Relaxed crystal structures

TlSH (Cmcm), relaxed in r2SCANh:
{"group": "Cmcm", "cell": {"a": 4.749, "b": 6.587, "c": 8.575}, "sites": [["Tl", "4a", 0, 0, 0], ["H", "4c", 0, 0.4151, 0.25], ["S", "4c", 0, 0.6194, 0.25]]}

Tl3SbS3 (R3m), relaxed in r2SCANh:
{"group": "R3m", "cell": {"a": 9.712, "c": 7.521}, "sites": [["Sb", "3a", 0, 0, 0], ["S", "9b", -0.1276, 0.1276, 0.1528], ["Tl", "9b", 0.2028, -0.2028, 0.2238]]}

Tl3NbS4 (I-43m), relaxed in r2SCANh:
{"group": "I-43m", "cell": {"a": 7.731}, "sites": [["Nb", "2a", 0, 0, 0], ["Tl", "6b", 0, 0.5, 0.5], ["S", "8c", 0.1701, 0.1701, 0.1701]]}

Tl3AsS3 (R3m), relaxed in r2SCANh:
{"group": "R3m", "cell": {"a": 9.767, "c": 7.077}, "sites": [["As", "3a", 0, 0, 0], ["S", "9b", -0.12, 0.12, 0.1369], ["Tl", "9b", 0.2013, -0.2013, 0.2335]]}

Tl3SbS4 (I-43m), relaxed in r2SCANh:
{"group": "I-43m", "cell": {"a": 7.777}, "sites": [["Sb", "2a", 0, 0, 0], ["Tl", "6b", 0, 0.5, 0.5], ["S", "8c", 0.1744, 0.1744, 0.1744]]}

LiTlS2 (I-42d), relaxed in r2SCANh:
{"group": "I-42d", "cell": {"a": 5.727, "c": 11.496}, "sites": [["Li", "4a", 0, 0, 0], ["Tl", "4b", 0, 0, 0.5], ["S", "8d", 0.2346, 0.25, 0.125]]}

TlYS2 (R-3m), relaxed in r2SCANh:
{"group": "R-3m", "cell": {"a": 4.019, "c": 22.486}, "sites": [["Tl", "3a", 0, 0, 0], ["Y", "3b", 0, 0, 0.5], ["S", "6c", 0, 0, 0.2327]]}

YHS (P-6m2), relaxed in r2SCANh:
{"group": "P-6m2", "cell": {"a": 3.742, "c": 3.746}, "sites": [["Y", "1a", 0, 0, 0], ["H", "1c", "1/3", "2/3", 0], ["S", "1f", "2/3", "1/3", 0.5]]}

LiTlS2 (Pna21), relaxed in r2SCANh:
{"group": "Pna2_1", "cell": {"a": 7.035, "b": 8.129, "c": 6.618}, "sites": [["Tl", "4a", 0.0833, 0.1251, 0], ["Li", "4a", 0.0856, 0.6242, -0.0017], ["S", "4a", 0.0858, 0.1327, 0.3837], ["S", "4a", 0.0794, 0.6184, 0.3674]]}

LiTlS2 (R-3m), relaxed in r2SCANh:
{"group": "R-3m", "cell": {"a": 3.829, "c": 18.675}, "sites": [["Li", "3a", 0, 0, 0], ["Tl", "3b", 0, 0, 0.5], ["S", "6c", 0, 0, 0.2498]]}
